Relaxed structures: Pnma TiSi(110) on Fd-3m LaRh2(100)

3 cells of TiSi(110) on 4 of LaRh2(100), with [1-10] along [001]; the film is strained by +2.5% and +1.9% in the plane and −0.8% along its normal. The learned potential PET-MAD placed the film on the substrate, for up to three pairs of terminations. DFT then relaxed up to 6 Å on each side of the interface, with the rest of the substrate held and the rest of the film rigid, and the same atoms of each slab alone.

The interface (28 La, 56 Rh, 48 Si and 48 Ti atoms), relaxed in r2SCAN+rVV10:
180
Lattice="5.3938 5.3938 0 -10.7876 10.7876 0 0 0 40.32" pbc="T T F"
La -0.006 2.683 7.442
La -5.4 8.077 7.442
La -0.006 8.077 7.442
La -5.4 13.47 7.442
Rh -2.695 4.1 8.31
Rh 2.699 4.1 8.31
Rh -2.698 6.669 8.32
Rh 2.696 6.669 8.32
Rh -8.088 9.494 8.31
Rh -2.695 9.494 8.31
Rh -8.092 12.063 8.32
Rh -2.698 12.063 8.32
La -0.004 5.382 9.309
La -5.398 10.775 9.309
La -0.004 10.775 9.309
La -5.398 16.169 9.309
Rh -1.351 2.69 10.129
Rh 1.351 2.692 10.128
Rh -6.745 8.084 10.129
Rh -4.043 8.086 10.128
Rh -1.351 8.084 10.129
Rh 1.351 8.086 10.128
Rh -6.745 13.478 10.129
Rh -4.043 13.479 10.128
La -2.699 5.392 11.159
La 2.695 5.392 11.159
La -8.093 10.786 11.159
La -2.699 10.786 11.159
Rh 0.001 1.346 12.058
Rh 0.001 4.036 12.062
Rh -5.393 6.74 12.058
Rh 0.001 6.74 12.058
Rh -5.393 9.43 12.062
Rh 0.001 9.43 12.062
Rh -5.393 12.134 12.058
Rh -5.393 14.824 12.062
La -2.697 2.697 13.026
La 2.697 2.697 13.026
La -8.091 8.091 13.026
La -2.697 8.091 13.026
Rh -4.045 5.394 13.98
Rh -1.349 5.394 13.98
Rh 1.349 5.394 13.98
Rh 4.045 5.394 13.98
Rh -9.439 10.788 13.98
Rh -6.742 10.788 13.98
Rh -4.045 10.788 13.98
Rh -1.348 10.788 13.98
La -5.427 8.081 14.935
La 0.018 8.106 14.913
La -5.35 13.412 14.948
La 0.003 2.652 14.951
Rh 2.734 4.02 15.823
Rh -2.774 6.749 15.816
Rh -2.827 4.041 15.88
Rh 2.683 6.736 15.895
Rh -2.697 9.449 15.874
Rh -8.027 12.115 15.893
Rh -8.022 9.463 15.962
Rh -2.658 12.171 15.992
La -0.129 5.388 16.745
La -5.329 16.024 16.791
La -5.298 5.414 16.866
La -5.263 10.729 16.864
Rh -1.333 7.955 17.542
Rh 1.347 2.762 17.693
Rh -1.33 2.897 17.652
Rh -3.929 8.083 17.775
Rh -6.677 13.456 17.771
Rh 1.445 7.951 17.963
Rh -6.635 8.226 17.97
Rh -3.967 13.672 18.022
La 2.481 5.125 18.721
La -7.883 10.963 18.928
La -2.551 11.048 18.898
Rh -0.144 1.173 19.107
La -2.64 5.074 19.215
Rh -0.37 9.18 19.522
Rh -0.373 6.541 19.739
Rh -5.259 12.127 19.703
Rh -5.11 6.734 19.779
Rh 0.004 3.653 19.965
Rh -4.802 9.461 20.063
Rh -5.875 14.715 20.081
Si 1.545 7.805 20.432
Si -6.785 8.222 20.394
Si -10.029 11.109 20.96
Ti 3.806 6.742 21.175
Ti -3.734 13.921 21.179
Ti 0.061 10.242 21.413
Ti -2.756 9.049 21.601
Ti 0.868 5.451 21.685
Si -4.065 11.357 21.692
Ti -6.362 12.702 21.721
Si 3.136 4.24 21.759
Si -0.532 7.786 21.801
Si -1.106 3.818 22.04
Si -4.623 7.376 22.016
Si -8.14 10.96 22.186
Ti 1.304 2.48 22.584
Ti -5.888 9.674 22.615
Ti -2.242 6.12 22.715
Ti -1.65 12.109 22.937
Ti 1.935 8.53 23
Ti -5.294 15.689 23.216
Si -1.033 1.885 23.53
Si -8.244 8.972 23.517
Si -4.545 5.464 23.6
Si -3.356 10.291 23.743
Si 0.248 6.691 23.798
Si -7.004 13.873 23.808
Ti -1.044 9.095 24.12
Ti -4.695 12.649 24.115
Ti 2.545 5.492 24.157
Ti -0.502 4.33 24.61
Ti -4.071 7.926 24.593
Ti -7.677 11.496 24.667
Si 1.77 3.127 25.045
Si -5.382 10.305 25.044
Si -1.778 6.746 25.08
Si -2.352 2.616 25.325
Si -5.95 6.214 25.315
Si -9.504 9.782 25.365
Ti 0.084 1.279 25.754
Ti -3.502 4.893 25.793
Ti -7.104 8.479 25.754
Ti 0.717 7.292 26.22
Ti -2.879 10.888 26.22
Ti -6.475 14.484 26.22
Si 3.109 5.969 26.621
Si -0.487 9.565 26.621
Si -4.082 13.161 26.621
Si -1.013 5.432 26.908
Si -4.609 9.027 26.908
Si -8.205 12.623 26.908
Ti 1.267 4.234 27.311
Ti -2.329 7.829 27.311
Ti -5.925 11.425 27.311
Ti -1.709 3.077 27.771
Ti -5.305 6.673 27.771
Ti -8.901 10.269 27.771
Si 0.561 1.899 28.18
Si -3.035 5.495 28.18
Si -6.631 9.091 28.18
Si 1.828 6.786 28.449
Si -1.767 10.382 28.449
Si -5.363 13.978 28.449
Ti 4.258 5.466 28.901
Ti 0.662 9.062 28.901
Ti -2.934 12.658 28.901
Ti -0.523 6.067 29.348
Ti -4.119 9.663 29.348
Ti -7.715 13.259 29.348
Si 1.864 4.773 29.704
Si -1.732 8.368 29.704
Si -5.328 11.964 29.704
Si -2.237 4.207 30.028
Si -5.832 7.803 30.028
Si -9.428 11.398 30.028
Ti 0.061 3.037 30.43
Ti -3.535 6.632 30.43
Ti -7.131 10.228 30.43
Ti 2.512 7.244 30.827
Ti -1.084 10.839 30.827
Ti -4.68 14.435 30.827
Si -0.56 0.618 31.491
Si -4.156 4.214 31.491
Si -7.752 7.81 31.491
Si 0.772 5.583 31.746
Si -2.824 9.179 31.746
Si -6.419 12.775 31.746
Ti 3.026 4.179 31.81
Ti -0.57 7.775 31.81
Ti -4.166 11.371 31.81
Ti -1.633 4.961 32.318
Ti -5.228 8.557 32.318
Ti -8.824 12.153 32.318
Si 0.611 3.563 32.92
Si -2.985 7.159 32.92
Si -6.581 10.755 32.92

The strained slab of Pnma TiSi(110) alone (48 Si and 48 Ti atoms), relaxed in r2SCAN+rVV10:
96
Lattice="5.3938 5.3938 0 -10.7876 10.7876 0 0 0 25.6" pbc="T T F"
Si 1.44 7.957 6.628
Si -2.156 11.553 6.628
Si -5.752 15.149 6.628
Ti 3.638 6.652 7.226
Ti 0.042 10.247 7.226
Ti -3.554 13.843 7.226
Ti 0.825 5.57 7.729
Ti -2.771 9.166 7.729
Ti -6.366 12.762 7.729
Si 3.002 4.234 7.782
Si -0.593 7.83 7.782
Si -4.189 11.426 7.782
Si -1.019 3.786 8.073
Si -4.615 7.382 8.073
Si -8.21 10.978 8.073
Ti 1.352 2.512 8.716
Ti -2.244 6.107 8.716
Ti -5.84 9.703 8.716
Ti 1.965 8.548 9.099
Ti -1.631 12.144 9.099
Ti -5.227 15.74 9.099
Si -1.003 1.848 9.52
Si -4.599 5.444 9.52
Si -8.195 9.04 9.52
Si 0.223 6.74 9.837
Si -3.372 10.336 9.837
Si -6.968 13.932 9.837
Ti 2.517 5.527 10.194
Ti -1.078 9.123 10.194
Ti -4.674 12.719 10.194
Ti -0.467 4.334 10.658
Ti -4.063 7.93 10.658
Ti -7.659 11.526 10.658
Si 1.818 3.163 11.116
Si -1.778 6.759 11.116
Si -5.374 10.354 11.116
Si -2.302 2.623 11.365
Si -5.898 6.219 11.365
Si -9.494 9.815 11.365
Ti 0.111 1.306 11.778
Ti -3.485 4.901 11.778
Ti -7.081 8.497 11.778
Ti 0.743 7.319 12.26
Ti -2.853 10.914 12.26
Ti -6.449 14.51 12.26
Si 3.136 5.996 12.661
Si -0.46 9.591 12.661
Si -4.056 13.187 12.661
Si -0.986 5.458 12.948
Si -4.582 9.054 12.948
Si -8.178 12.65 12.948
Ti 1.294 4.26 13.351
Ti -2.302 7.856 13.351
Ti -5.898 11.452 13.351
Ti -1.683 3.104 13.811
Ti -5.279 6.7 13.811
Ti -8.874 10.296 13.811
Si 0.588 1.926 14.22
Si -3.008 5.522 14.22
Si -6.604 9.118 14.22
Si 1.855 6.813 14.489
Si -1.741 10.409 14.489
Si -5.337 14.005 14.489
Ti 4.285 5.493 14.941
Ti 0.689 9.089 14.941
Ti -2.907 12.684 14.941
Ti -0.496 6.093 15.388
Ti -4.092 9.689 15.388
Ti -7.688 13.285 15.388
Si 1.89 4.799 15.744
Si -1.706 8.395 15.744
Si -5.301 11.991 15.744
Si -2.21 4.233 16.068
Si -5.806 7.829 16.068
Si -9.402 11.425 16.068
Ti 0.087 3.063 16.47
Ti -3.509 6.659 16.47
Ti -7.105 10.255 16.47
Ti 2.538 7.27 16.867
Ti -1.057 10.866 16.867
Ti -4.653 14.462 16.867
Si -0.533 0.645 17.531
Si -4.129 4.24 17.531
Si -7.725 7.836 17.531
Ti 3.053 4.205 17.85
Si 0.799 5.61 17.787
Ti -0.543 7.801 17.85
Si -2.797 9.205 17.787
Ti -4.139 11.397 17.85
Si -6.393 12.801 17.787
Ti -1.606 4.988 18.358
Ti -5.202 8.584 18.358
Ti -8.797 12.18 18.358
Si 0.638 3.59 18.96
Si -2.958 7.186 18.96
Si -6.554 10.782 18.96

The interface (28 La, 56 Rh, 48 Si and 48 Ti atoms), relaxed in r2SCAN+rVV10:
180
Lattice="5.3938 5.3938 0 -10.7876 10.7876 0 0 0 38.4" pbc="T T F"
La -0.006 2.683 6.645
La -5.4 8.077 6.645
La -0.006 8.077 6.645
La -5.4 13.47 6.645
Rh -2.695 4.1 7.513
Rh 2.699 4.1 7.513
Rh -2.698 6.669 7.523
Rh 2.696 6.669 7.523
Rh -8.088 9.494 7.513
Rh -2.695 9.494 7.513
Rh -8.092 12.063 7.523
Rh -2.698 12.063 7.523
La -0.004 5.382 8.512
La -5.398 10.775 8.512
La -0.004 10.775 8.512
La -5.398 16.169 8.512
Rh -1.351 2.69 9.332
Rh 1.351 2.692 9.331
Rh -6.745 8.084 9.332
Rh -4.043 8.086 9.331
Rh -1.351 8.084 9.332
Rh 1.351 8.086 9.331
Rh -6.745 13.478 9.332
Rh -4.043 13.479 9.331
La -2.699 5.392 10.362
La 2.695 5.392 10.362
La -8.093 10.786 10.362
La -2.699 10.786 10.362
Rh 0.001 1.346 11.261
Rh 0.001 4.036 11.265
Rh -5.393 6.74 11.261
Rh 0.001 6.74 11.261
Rh -5.393 9.43 11.265
Rh 0.001 9.43 11.265
Rh -5.393 12.134 11.261
Rh -5.393 14.824 11.265
La -2.697 2.697 12.229
La 2.697 2.697 12.229
La -8.091 8.091 12.229
La -2.697 8.091 12.229
Rh -4.045 5.394 13.183
Rh -1.349 5.394 13.183
Rh 1.349 5.394 13.183
Rh 4.045 5.394 13.183
Rh -9.439 10.788 13.183
Rh -6.742 10.788 13.183
Rh -4.045 10.788 13.183
Rh -1.348 10.788 13.183
La -0.049 2.695 14.072
La -5.41 8.026 14.152
La -0.017 8.137 14.191
La -5.332 13.46 14.157
Rh 2.68 4.011 14.958
Rh -8.099 12.118 15.024
Rh -2.764 4.056 15.114
Rh -2.807 6.744 15.094
Rh 2.751 6.741 15.094
Rh -7.974 9.427 15.123
Rh -2.731 9.445 15.108
Rh -2.631 12.129 15.22
La -0.146 5.327 15.945
La -5.531 10.666 16.04
La -10.661 10.884 15.971
La -5.378 5.457 16.242
Rh 1.248 2.653 16.816
Rh -6.738 13.46 16.794
Rh 1.383 8.024 16.935
Rh -1.355 8.052 16.907
Rh -4.017 13.72 16.95
Rh -1.462 2.838 17.143
Rh -4.123 8.118 17.123
Rh -6.879 8.013 17.49
La 2.653 5.06 17.709
La -2.821 10.58 18.036
La -2.589 5.803 18.206
La -8.073 11.329 18.558
Rh -5.288 12.321 18.611
Rh -5.609 14.989 18.702
Rh 0.428 6.188 18.822
Rh 0.051 1.664 18.912
Rh 0.02 8.805 18.945
Rh -5.687 9.771 19.214
Rh -1.006 3.932 19.941
Si -6.934 7.515 19.892
Rh -4.476 7.527 19.95
Ti 3.355 6.833 20.215
Ti -3.972 13.773 20.156
Si -3.352 3.729 20.32
Ti -0.194 10.682 20.315
Si -2.003 8.523 20.431
Si 1.517 4.842 20.543
Si -10.43 10.835 20.555
Si -5.646 11.866 20.769
Ti -6.942 14.458 21.143
Ti 0.309 7.325 21.155
Ti -3.211 10.931 21.2
Ti 0.802 2.467 21.54
Ti -2.712 6.096 21.658
Ti -6.275 9.616 21.662
Si -7.7 12.035 21.9
Si -0.424 4.932 21.975
Si -3.921 8.547 21.981
Si -2.68 13.325 22.254
Si 4.416 6.126 22.367
Si 0.91 9.767 22.373
Ti -2.144 3.038 22.672
Ti -5.696 6.708 22.738
Ti -9.327 10.188 22.73
Ti 2.045 5.435 23.125
Ti -1.496 9.081 23.117
Ti -5.089 12.631 23.145
Si 0.897 7.728 23.599
Si -2.663 11.357 23.597
Si -6.319 14.885 23.588
Si 0.35 3.602 23.827
Si -3.218 7.247 23.855
Si -6.847 10.832 23.859
Ti -8.162 13.199 24.246
Ti -0.961 6.024 24.251
Ti -4.549 9.644 24.261
Ti -7.534 8.454 24.733
Ti -0.35 1.24 24.762
Ti -3.927 4.855 24.777
Si -1.661 3.65 25.123
Si -5.252 7.269 25.143
Si -8.857 10.848 25.143
Si 3.186 4.929 25.427
Si -0.398 8.53 25.427
Si -3.987 12.128 25.433
Ti 2.008 7.219 25.834
Ti -1.588 10.815 25.834
Ti -5.184 14.411 25.834
Ti 0.84 4.218 26.314
Ti -2.756 7.814 26.314
Ti -6.351 11.41 26.314
Si -0.357 6.497 26.717
Si -3.952 10.093 26.717
Si -7.548 13.689 26.717
Si -0.867 2.386 26.995
Si -4.463 5.981 26.995
Si -8.059 9.577 26.995
Ti -2.2 4.788 27.37
Ti -5.796 8.384 27.37
Ti -9.392 11.98 27.37
Ti 3.83 5.427 27.89
Ti 0.234 9.023 27.89
Ti -3.362 12.619 27.89
Si 2.522 7.812 28.285
Si -1.074 11.408 28.285
Si -4.67 15.004 28.285
Si 1.97 3.742 28.519
Si -1.626 7.338 28.519
Si -5.221 10.934 28.519
Ti 0.805 6.011 28.96
Ti -2.791 9.607 28.96
Ti -6.387 13.203 28.96
Ti -0.37 3.022 29.428
Ti -3.966 6.618 29.428
Ti -7.562 10.214 29.428
Si -1.581 5.308 29.778
Si -5.177 8.904 29.778
Si -8.773 12.5 29.778
Si 3.332 6.63 30.3
Si -0.264 10.226 30.3
Si -3.859 13.822 30.3
Ti -3.38 3.596 30.466
Ti -6.976 7.192 30.466
Ti -10.571 10.788 30.466
Ti 2.61 4.181 30.884
Ti -0.986 7.777 30.884
Ti -4.582 11.373 30.884
Si 1.3 6.616 31.51
Si -2.296 10.212 31.51
Si -5.892 13.808 31.51
Si 0.899 2.34 31.765
Ti -0.317 4.725 31.799
Si -2.697 5.936 31.765
Ti -3.913 8.321 31.799
Si -6.293 9.532 31.765
Ti -7.509 11.917 31.799

The strained slab of Pnma TiSi(110) alone (48 Si and 48 Ti atoms), relaxed in r2SCAN+rVV10:
96
Lattice="5.3938 5.3938 0 -10.7876 10.7876 0 0 0 25.6" pbc="T T F"
Si -3.422 3.764 7.08
Ti 3.188 6.765 7.061
Si -7.018 7.359 7.08
Ti -0.408 10.361 7.061
Si -10.614 10.955 7.08
Ti -4.004 13.956 7.061
Si 1.608 4.866 7.347
Si -1.988 8.462 7.347
Si -5.584 12.058 7.347
Ti 0.291 7.326 7.967
Ti -3.305 10.922 7.967
Ti -6.901 14.517 7.967
Ti 0.885 2.491 8.379
Ti -2.711 6.087 8.379
Ti -6.307 9.683 8.379
Si -0.432 4.868 8.556
Si -4.028 8.463 8.556
Si -7.624 12.059 8.557
Si 4.474 6.185 9.081
Si 0.878 9.781 9.081
Si -2.718 13.377 9.081
Ti -2.132 3.074 9.391
Ti -5.728 6.67 9.391
Ti -9.324 10.266 9.391
Ti 2.083 5.497 9.906
Ti -1.512 9.094 9.906
Ti -5.108 12.689 9.906
Si 0.903 7.77 10.351
Si -2.692 11.366 10.351
Si -6.288 14.962 10.351
Si 0.359 3.684 10.567
Si -3.237 7.28 10.567
Si -6.832 10.876 10.567
Ti -0.957 6.069 10.973
Ti -4.553 9.665 10.973
Ti -8.149 13.261 10.973
Ti -0.321 1.307 11.481
Ti -3.917 4.903 11.481
Ti -7.513 8.499 11.481
Si -1.646 3.705 11.851
Si -5.242 7.301 11.851
Si -8.838 10.896 11.851
Si 3.218 4.984 12.174
Si -0.378 8.58 12.174
Si -3.974 12.176 12.174
Ti 2.035 7.266 12.559
Ti -1.561 10.862 12.559
Ti -5.157 14.458 12.559
Ti 0.867 4.265 13.038
Ti -2.729 7.861 13.038
Ti -6.324 11.457 13.038
Si -0.33 6.544 13.441
Si -3.926 10.14 13.441
Si -7.521 13.736 13.441
Si -0.84 2.433 13.719
Si -4.436 6.028 13.719
Si -8.032 9.624 13.719
Ti -2.173 4.835 14.095
Ti -5.769 8.431 14.095
Ti -9.365 12.027 14.095
Ti 3.857 5.474 14.614
Ti 0.261 9.07 14.614
Ti -3.335 12.666 14.614
Si 2.549 7.859 15.01
Si -1.047 11.455 15.01
Si -4.643 15.051 15.01
Si 1.997 3.789 15.243
Si -1.599 7.385 15.243
Si -5.194 10.981 15.243
Ti 0.832 6.058 15.685
Ti -2.764 9.654 15.685
Ti -6.36 13.25 15.685
Ti -0.343 3.069 16.153
Ti -3.939 6.665 16.153
Ti -7.535 10.261 16.153
Si -1.554 5.355 16.502
Si -5.15 8.951 16.502
Si -8.746 12.547 16.502
Si 3.359 6.677 17.024
Si -0.237 10.273 17.024
Si -3.832 13.869 17.024
Ti -3.353 3.643 17.191
Ti -6.949 7.239 17.191
Ti -10.544 10.835 17.191
Ti 2.637 4.228 17.609
Ti -0.959 7.824 17.609
Ti -4.555 11.42 17.609
Si 1.326 6.663 18.234
Si -2.269 10.259 18.234
Si -5.865 13.855 18.234
Si 0.926 2.387 18.489
Ti -0.29 4.772 18.523
Si -2.67 5.983 18.489
Ti -3.886 8.368 18.523
Si -6.266 9.579 18.489
Ti -7.482 11.964 18.523

The interface (28 La, 56 Rh, 48 Si and 48 Ti atoms), relaxed in r2SCAN+rVV10:
180
Lattice="5.3938 5.3938 0 -10.7876 10.7876 0 0 0 38.4" pbc="T T F"
Rh -2.634 6.378 6.708
Rh 2.76 6.378 6.708
Rh -8.027 11.772 6.708
Rh -2.634 11.772 6.708
La -0.031 0.094 6.999
La -5.425 5.488 6.999
La -0.031 5.488 6.999
La -5.425 10.881 6.999
Rh 1.351 2.643 8.239
Rh -4.043 8.037 8.239
Rh 1.351 8.037 8.239
Rh -4.043 13.43 8.239
Rh -1.355 2.663 8.26
Rh -6.748 8.057 8.26
Rh -1.355 8.057 8.26
Rh -6.749 13.451 8.26
La -2.712 5.227 9.136
La 2.682 5.227 9.136
La -8.106 10.621 9.136
La -2.712 10.621 9.136
Rh 0.004 4.075 10.049
Rh -5.39 9.469 10.049
Rh 0.004 9.469 10.049
Rh -5.39 14.863 10.049
Rh -0.004 1.339 10.065
Rh -5.397 6.732 10.065
Rh -0.004 6.732 10.065
Rh -5.397 12.126 10.065
La -2.701 7.997 11.037
La 2.693 7.997 11.037
La -8.095 13.391 11.037
La -2.701 13.391 11.037
Rh -4.045 5.394 12.004
Rh -1.349 5.394 12.004
Rh 1.349 5.394 12.004
Rh 4.045 5.394 12.004
Rh -9.439 10.788 12.004
Rh -6.742 10.788 12.004
Rh -4.045 10.788 12.004
Rh -1.348 10.788 12.004
La 0 2.697 12.957
La -5.394 8.091 12.957
La 0 8.091 12.957
La -5.394 13.484 12.957
Rh -2.697 4.045 13.911
Rh 2.697 4.045 13.911
Rh -2.697 6.742 13.911
Rh 2.697 6.742 13.911
Rh -8.091 9.439 13.911
Rh -2.697 9.439 13.911
Rh -8.091 12.136 13.911
Rh -2.697 12.136 13.911
La -0.062 5.402 14.834
La 5.283 5.473 14.759
La -5.359 10.807 14.82
La -5.324 5.362 14.872
Rh -3.992 8.14 15.744
Rh -6.688 13.426 15.689
Rh -6.64 8.121 15.79
Rh -1.25 8.108 15.805
Rh 1.369 2.645 15.868
Rh -1.328 2.764 15.886
Rh 1.394 8.02 15.927
Rh -4.02 13.49 15.86
La -8.18 10.702 16.596
La -2.625 11.236 16.655
La 2.49 5.396 16.78
La -2.649 5.517 16.852
Rh -5.494 14.982 17.386
Rh -5.333 9.823 17.569
Rh -0.1 1.322 17.759
Rh -5.154 6.966 17.806
Rh 0.159 9.548 17.828
Rh 0.098 3.973 17.857
La -2.582 8.661 18.182
La -7.555 13.345 18.348
Rh -0.146 6.773 18.484
Rh -4.774 12.448 18.574
La -2.687 2.776 18.661
La -7.467 8.429 18.755
Rh -1.293 11.047 19.696
Si 4.058 5.296 19.792
Rh -4.582 15.052 19.781
Rh -4.064 5.45 19.944
Ti 0.381 1.98 19.99
Si -0.347 4.598 20.051
Ti -5.439 10.441 20.084
Si 0.027 8.586 20.232
Ti -1.86 6.707 20.304
Si -4.494 7.812 20.259
Si -8.002 11.108 20.372
Rh 2.059 4.015 20.505
Si -3.463 11.889 20.508
Ti -5.929 13.268 21.132
Ti 1.175 6.372 21.222
Ti -2.508 9.527 21.206
Ti -2.982 3.763 21.695
Si 3.688 6.85 21.759
Ti -6.622 7.301 21.782
Si -3.53 14.001 21.817
Si -0.063 10.406 21.911
Ti -10.168 10.883 21.927
Si -8.499 12.85 22.027
Si -1.222 5.534 22.314
Si -4.91 9.125 22.262
Ti 0.021 3.189 22.658
Ti -3.595 6.747 22.68
Ti -7.162 10.344 22.699
Ti -0.603 7.965 23.049
Ti 3.024 4.384 23.107
Ti -4.237 11.537 23.068
Si -6.535 12.734 23.52
Si 0.762 5.559 23.571
Si -2.933 9.098 23.607
Si -4.19 4.287 23.834
Si -0.653 0.73 23.887
Si -7.818 7.86 23.876
Ti 2.427 7.423 24.208
Ti -1.197 10.97 24.216
Ti -4.796 14.572 24.205
Ti -9.015 12.208 24.645
Ti -1.807 4.997 24.727
Ti -5.425 8.576 24.724
Si -0.619 2.743 25.11
Si -4.223 6.306 25.105
Si -7.836 9.91 25.107
Si -0.095 6.849 25.388
Si -3.705 10.443 25.398
Si -7.294 14.036 25.38
Ti 1.203 4.433 25.804
Ti -2.393 8.028 25.804
Ti -5.989 11.624 25.804
Ti 4.204 5.6 26.283
Ti 0.608 9.196 26.283
Ti -2.988 12.792 26.283
Si 1.925 6.797 26.686
Si -1.671 10.393 26.686
Si -5.267 13.989 26.686
Si 0.643 1.914 26.964
Si -2.953 5.51 26.964
Si -6.549 9.106 26.964
Ti -1.76 3.247 27.34
Ti -5.356 6.843 27.34
Ti -8.951 10.439 27.34
Ti -0.601 6.207 27.859
Ti -4.197 9.802 27.859
Ti -7.793 13.398 27.859
Si 0.61 3.918 28.255
Si -2.986 7.514 28.255
Si -6.581 11.11 28.255
Si 1.084 8.066 28.488
Si -2.512 11.662 28.488
Si -6.108 15.258 28.488
Ti 2.412 5.636 28.93
Ti -1.184 9.232 28.93
Ti -4.78 12.827 28.93
Ti 0.006 1.417 29.398
Ti -3.59 5.013 29.398
Ti -7.186 8.609 29.398
Si -2.28 2.628 29.747
Si -5.875 6.224 29.747
Si -9.471 9.82 29.747
Si 1.792 3.108 30.27
Si -1.804 6.704 30.27
Si -5.4 10.3 30.27
Ti -0.568 4.426 30.436
Ti -4.163 8.022 30.436
Ti -7.759 11.618 30.436
Ti 0.645 7.426 30.854
Ti -2.951 11.022 30.854
Ti -6.547 14.618 30.854
Si 1.806 5.141 31.479
Si -1.79 8.737 31.479
Si -5.386 12.333 31.479
Si -2.908 3.744 31.734
Si -6.504 7.34 31.734
Si -10.1 10.936 31.734
Ti 3.697 6.758 31.768
Ti 0.102 10.354 31.768
Ti -3.494 13.95 31.768
